Relaxed surfaces of SnAl7Cu24 (I4/mmm)

Miller indices refer to the conventional cell with roughly a = 7.3 Å, c = 14.7 Å. A slab's termination, or an adsorbate's site, needn't be the most stable one. Unless it was free, the lattice is the bulk crystal's, which may come from another functional.

A (112) slab (21 Al, 72 Cu and 3 Sn atoms), relaxed in r2SCAN with the first 32 atoms held:
96
Lattice="9.026 0 0 0 10.3047 0 0 0 24.9118" pbc="T T F"
Cu 6.196 0 11.428
Cu 8.439 1.284 11.424
Al 1.673 2.576 11.422
Al 6.186 2.576 11.422
Cu 8.419 3.836 11.37
Cu 3.933 3.868 11.419
Cu 1.708 5.152 11.372
Cu 6.177 5.152 11.415
Cu 3.933 6.436 11.419
Cu 8.419 6.469 11.37
Al 1.673 7.729 11.422
Al 6.186 7.729 11.422
Cu 8.439 9.021 11.424
Cu 1.638 0 11.472
Cu 3.953 1.317 11.473
Cu 3.953 8.988 11.473
Al 0.203 0 13.537
Al 4.716 0 13.537
Cu 2.458 1.284 13.541
Cu 6.973 1.284 13.533
Cu 0.203 2.515 13.537
Cu 4.716 2.576 13.537
Cu 2.516 3.836 13.541
Cu 6.916 3.836 13.533
Sn 0.203 5.152 13.537
Al 4.716 5.152 13.537
Cu 2.516 6.469 13.541
Cu 6.916 6.469 13.533
Cu 4.716 7.729 13.537
Cu 0.203 7.79 13.537
Cu 2.458 9.021 13.541
Cu 6.973 9.021 13.533
Cu 4.701 0 7.11
Cu 2.338 1.338 7.141
Al 0.114 2.588 7.122
Al 4.638 2.584 7.113
Al 0.114 7.717 7.122
Al 4.638 7.721 7.113
Cu 2.338 8.967 7.141
Cu 0.117 0 7.21
Cu 6.89 1.295 7.229
Cu 2.371 3.873 7.23
Cu 6.885 3.868 7.241
Cu 0.122 5.152 7.229
Cu 4.641 5.152 7.215
Cu 2.371 6.431 7.23
Cu 6.885 6.437 7.241
Cu 6.89 9.01 7.229
Sn 3.155 0 9.261
Al 7.663 0 9.296
Cu 0.843 1.33 9.319
Cu 5.46 1.329 9.325
Cu 3.158 2.636 9.321
Cu 7.665 2.58 9.313
Cu 0.894 3.86 9.318
Cu 5.408 3.861 9.32
Al 3.162 5.152 9.283
Al 7.661 5.152 9.292
Cu 0.894 6.445 9.318
Cu 5.408 6.444 9.32
Cu 3.158 7.669 9.321
Cu 7.665 7.725 9.313
Cu 0.843 8.975 9.319
Cu 5.46 8.976 9.325
Cu 3.23 0 15.626
Cu 7.729 0 15.639
Cu 0.975 1.272 15.625
Cu 5.492 1.267 15.637
Cu 5.484 3.871 15.633
Cu 3.234 5.152 15.632
Cu 5.484 6.434 15.633
Cu 0.975 9.032 15.625
Cu 5.492 9.037 15.637
Al 3.242 2.567 15.658
Al 7.738 2.567 15.654
Cu 1.006 3.844 15.692
Cu 7.697 5.152 15.687
Cu 1.006 6.461 15.692
Al 3.242 7.738 15.658
Al 7.738 7.738 15.654
Cu 3.975 1.305 17.708
Cu 8.572 1.309 17.712
Cu 1.759 2.576 17.745
Cu 6.257 2.627 17.725
Cu 4 3.871 17.709
Cu 8.528 3.868 17.717
Cu 4 6.434 17.709
Cu 8.528 6.436 17.717
Cu 1.759 7.729 17.745
Cu 6.257 7.677 17.725
Cu 3.975 9 17.708
Cu 8.572 8.996 17.712
Al 1.749 0 17.792
Al 1.753 5.152 17.843
Al 6.242 5.152 17.826
Sn 6.272 0 18.199

A (001) slab (14 Al, 48 Cu and 2 Sn atoms), relaxed in r2SCAN with the first 32 atoms held:
64
Lattice="7.2865 0 0 0 7.2865 0 0 0 27.2477" pbc="T T F"
Cu 0 0 10.834
Cu 3.643 0 10.845
Al 1.822 1.822 10.845
Al 5.465 1.822 10.845
Cu 0 3.643 10.845
Al 1.822 5.465 10.845
Al 5.465 5.465 10.845
Cu 3.643 3.643 10.857
Cu 1.862 0 12.649
Cu 5.424 0 12.649
Cu 0 1.862 12.649
Cu 0 5.424 12.649
Cu 3.643 1.827 12.697
Cu 1.827 3.643 12.697
Cu 5.459 3.643 12.697
Cu 3.643 5.459 12.697
Sn 0 0 14.551
Al 3.643 0 14.551
Cu 1.865 1.865 14.551
Cu 5.422 1.865 14.551
Al 0 3.643 14.551
Al 3.643 3.643 14.551
Cu 1.865 5.422 14.551
Cu 5.422 5.422 14.551
Cu 3.643 1.827 16.405
Cu 1.827 3.643 16.405
Cu 5.459 3.643 16.405
Cu 3.643 5.459 16.405
Cu 1.862 0 16.452
Cu 5.424 0 16.452
Cu 0 1.862 16.452
Cu 0 5.424 16.452
Sn 3.643 3.643 6.68
Al 0 0 7.228
Cu 1.781 1.781 7.247
Cu 5.505 1.781 7.247
Cu 1.781 5.505 7.247
Cu 5.505 5.505 7.247
Al 3.643 0 7.285
Al 0 3.643 7.285
Cu 1.827 0 9.041
Cu 5.46 0 9.041
Cu 0 1.827 9.041
Cu 3.643 1.858 9.017
Cu 1.858 3.643 9.017
Cu 5.428 3.643 9.017
Cu 3.643 5.428 9.017
Cu 0 5.46 9.041
Cu 0 0 18.247
Cu 3.643 0 18.249
Al 1.829 1.829 18.236
Al 5.458 1.829 18.236
Cu 0 3.643 18.249
Cu 3.643 3.643 18.225
Al 1.829 5.458 18.236
Al 5.458 5.458 18.236
Cu 1.823 0 19.958
Cu 5.463 0 19.958
Cu 0 1.823 19.958
Cu 3.643 1.827 19.96
Cu 1.827 3.643 19.96
Cu 5.46 3.643 19.96
Cu 0 5.463 19.958
Cu 3.643 5.46 19.96

A (114) slab (28 Al, 96 Cu and 4 Sn atoms), relaxed in r2SCAN with the first 40 atoms held:
128
Lattice="10.3047 0 0 5.1524 12.6929 0 0 0 26.3109" pbc="T T F"
Cu 8.988 8.613 11.597
Cu 11.622 8.613 11.597
Cu 1.317 2.323 11.677
Cu 3.868 2.269 11.657
Cu 6.436 2.269 11.657
Cu 8.988 2.323 11.677
Cu 3.868 8.614 11.655
Cu 6.436 8.614 11.655
Cu 2.576 4.399 12.406
Al 5.152 4.399 12.406
Cu 7.729 4.399 12.406
Al 10.305 4.399 12.406
Cu 5.152 10.696 12.441
Al 7.729 10.745 12.406
Al 12.881 10.745 12.406
Cu 10.305 10.795 12.37
Cu 8.988 6.475 13.135
Cu 11.622 6.475 13.135
Cu 1.317 0.185 13.214
Cu 3.868 0.184 13.157
Cu 6.436 0.184 13.157
Cu 8.988 0.185 13.214
Cu 3.868 6.529 13.154
Cu 6.436 6.529 13.154
Al 2.576 2.308 13.91
Cu 5.152 2.301 13.901
Al 7.729 2.308 13.91
Cu 10.305 2.314 13.919
Al 5.152 8.654 13.91
Cu 7.667 8.654 13.91
Sn 10.305 8.654 13.91
Cu 12.942 8.654 13.91
Cu 3.836 4.43 14.606
Cu 6.469 4.43 14.606
Cu 9.021 4.431 14.663
Cu 11.589 4.431 14.663
Cu 6.436 10.779 14.665
Cu 8.988 10.833 14.685
Cu 11.622 10.833 14.685
Cu 14.173 10.779 14.665
Cu 9.018 8.784 7.35
Cu 11.592 8.784 7.35
Cu 3.865 8.775 7.359
Cu 6.439 8.775 7.359
Sn 5.152 4.424 7.719
Cu 5.152 10.816 7.94
Al 7.736 10.855 7.856
Al 12.874 10.855 7.856
Al 10.305 4.604 8.037
Cu 10.305 10.815 7.959
Cu 2.519 4.532 8.092
Cu 7.785 4.532 8.092
Cu 1.321 0.187 8.578
Cu 8.984 0.187 8.578
Cu 3.854 6.59 8.627
Cu 6.451 6.59 8.627
Cu 9.005 6.616 8.602
Cu 11.604 6.616 8.602
Cu 3.872 0.162 8.699
Cu 6.433 0.162 8.699
Cu 10.305 2.339 9.202
Al 2.584 2.257 9.315
Al 7.721 2.257 9.315
Cu 5.152 2.247 9.355
Cu 7.723 8.616 9.45
Al 10.305 8.648 9.449
Cu 12.887 8.616 9.45
Al 5.152 8.64 9.456
Cu 9.019 4.35 10.199
Cu 11.59 4.35 10.199
Cu 3.878 4.355 10.199
Cu 6.427 4.355 10.199
Cu 6.482 10.703 10.156
Cu 9.01 10.744 10.178
Cu 11.6 10.744 10.178
Cu 14.128 10.703 10.156
Cu 10.305 6.472 10.848
Cu 2.631 0.165 10.932
Al 5.152 0.186 10.896
Cu 7.674 0.165 10.932
Sn 10.305 0.194 10.858
Cu 5.152 6.481 10.864
Al 7.729 6.485 10.877
Al 12.88 6.485 10.877
Al 5.152 0.225 15.446
Al 10.305 0.217 15.449
Cu 5.152 6.527 15.362
Al 7.725 6.523 15.408
Cu 10.305 6.483 15.412
Al 12.884 6.523 15.408
Cu 2.573 0.234 15.474
Cu 7.732 0.234 15.474
Cu 3.859 2.346 16.087
Cu 6.445 2.346 16.087
Cu 1.291 2.361 16.108
Cu 9.013 2.361 16.108
Cu 3.879 8.652 16.129
Cu 6.426 8.652 16.129
Cu 8.998 8.651 16.197
Cu 11.611 8.651 16.197
Cu 5.152 10.764 16.847
Al 7.716 10.751 16.861
Cu 10.305 10.764 16.857
Al 12.894 10.751 16.861
Cu 2.517 4.436 16.964
Cu 7.788 4.436 16.964
Al 10.305 4.444 17.02
Sn 5.152 4.438 17.337
Cu 9.021 6.549 17.615
Cu 11.588 6.549 17.615
Cu 3.811 6.621 17.623
Cu 6.494 6.621 17.623
Cu 1.267 0.097 17.716
Cu 3.857 0.063 17.72
Cu 6.448 0.063 17.72
Cu 9.038 0.097 17.716
Al 2.577 2.116 18.245
Al 7.727 2.116 18.245
Cu 10.305 2.159 18.206
Cu 5.152 2.024 18.258
Al 5.152 8.585 18.438
Cu 7.73 8.61 18.388
Cu 12.88 8.61 18.388
Al 10.305 8.535 18.48
Cu 6.44 10.645 18.969
Cu 9.023 10.615 18.969
Cu 11.586 10.615 18.969
Cu 14.17 10.645 18.969

A (213) slab (28 Al, 96 Cu and 4 Sn atoms), relaxed in r2SCAN with the first 44 atoms held:
128
Lattice="9.026 0 0 2.9411 16.0255 0 0 0 25.1672" pbc="T T F"
Cu 2.334 7.008 10.823
Cu 6.874 7.026 10.879
Cu 3.772 15.063 10.884
Cu 8.398 15.061 10.892
Cu 3.144 0.31 11.237
Cu 7.657 0.251 11.22
Cu 4.649 8.277 11.172
Cu 9.118 8.266 11.214
Cu 2.334 9.548 11.518
Cu 0.888 1.499 11.557
Cu 5.399 1.497 11.565
Cu 6.874 9.503 11.557
Al 3.144 2.736 11.9
Al 7.657 2.736 11.9
Al 4.614 10.749 11.9
Al 9.127 10.749 11.9
Cu 0.888 3.976 12.235
Cu 5.399 3.974 12.243
Cu 2.354 11.994 12.244
Cu 6.894 11.95 12.282
Cu 3.144 5.162 12.564
Cu 7.657 5.221 12.58
Cu 4.579 13.22 12.629
Cu 9.137 13.232 12.587
Cu 5.457 6.434 12.917
Cu 9.857 6.437 12.909
Cu 11.38 14.471 12.922
Cu 6.894 14.49 12.978
Sn 3.144 7.706 13.261
Al 7.657 7.706 13.261
Al 4.614 15.718 13.261
Al 9.127 15.718 13.261
Cu 8.419 0.921 13.543
Cu 3.933 0.94 13.599
Cu 5.457 8.975 13.612
Cu 9.857 8.977 13.604
Cu 1.708 2.191 13.892
Cu 6.177 2.179 13.934
Cu 7.657 10.19 13.941
Cu 3.144 10.25 13.957
Cu 8.419 3.461 14.239
Cu 3.933 3.417 14.277
Cu 5.399 11.436 14.286
Cu 9.914 11.438 14.278
Cu 1.572 1.575 7.365
Cu 7.596 9.583 7.379
Sn 6.081 3.889 7.52
Cu 8.413 2.714 7.651
Cu 3.715 2.758 7.668
Cu 5.346 10.757 7.651
Cu 9.76 10.797 7.669
Al 1.557 4.002 7.803
Al 7.566 12.025 7.753
Al 3.044 11.929 7.86
Cu 5.264 13.178 8.062
Cu 3.786 5.174 8.227
Cu 8.357 5.17 8.224
Cu 9.83 13.186 8.186
Cu 7.615 14.419 8.393
Cu 1.55 6.37 8.511
Cu 6.084 6.351 8.537
Cu 3.052 14.366 8.497
Cu 5.282 15.655 8.703
Cu 8.326 7.603 8.818
Cu 3.802 7.569 8.862
Cu 9.805 15.589 8.852
Al 4.623 0.806 9.098
Al 9.08 0.771 9.136
Al 6.036 8.77 9.112
Al 10.59 8.813 9.082
Cu 6.857 2.023 9.506
Cu 3.798 10.034 9.464
Cu 2.375 2.047 9.603
Cu 8.363 10.055 9.599
Cu 4.65 3.279 9.909
Cu 9.137 3.298 9.923
Cu 6.106 11.242 9.91
Cu 10.623 11.297 9.9
Cu 2.366 4.515 10.228
Cu 6.881 4.509 10.23
Cu 3.803 12.509 10.24
Cu 8.402 12.51 10.211
Al 4.629 5.776 10.524
Al 9.12 5.793 10.522
Sn 6.094 13.82 10.481
Al 10.61 13.795 10.514
Al 1.659 4.632 14.628
Al 6.173 4.655 14.644
Al 7.661 12.658 14.638
Al 3.122 12.677 14.662
Cu 8.417 5.925 14.948
Cu 5.39 13.931 14.949
Cu 9.902 13.928 14.903
Cu 3.931 5.866 14.951
Cu 3.129 15.167 15.231
Cu 7.644 15.16 15.249
Cu 1.598 7.125 15.29
Cu 6.161 7.163 15.26
Cu 2.464 0.377 15.537
Cu 6.964 0.388 15.629
Cu 8.419 8.401 15.565
Cu 3.993 8.434 15.759
Al 4.768 1.663 16.02
Al 10.757 9.672 16.032
Al 6.202 9.651 16.059
Cu 2.533 2.878 16.336
Cu 6.93 2.917 16.294
Cu 3.957 10.872 16.3
Cu 8.463 10.855 16.337
Sn 9.204 1.637 16.401
Cu 9.214 4.184 16.643
Cu 6.211 12.072 16.626
Cu 4.711 4.101 16.662
Cu 10.698 12.079 16.655
Cu 8.479 13.282 16.94
Cu 2.462 5.303 16.952
Cu 6.946 5.307 16.969
Cu 3.945 13.229 16.957
Al 4.702 6.524 17.307
Al 10.727 14.496 17.267
Al 9.209 6.487 17.414
Al 6.238 14.401 17.395
Cu 2.411 7.712 17.519
Cu 7.012 7.69 17.495
Cu 4.065 15.538 17.535
Cu 8.434 15.69 17.491
Cu 3.252 0.824 17.765
Cu 9.196 8.914 17.784
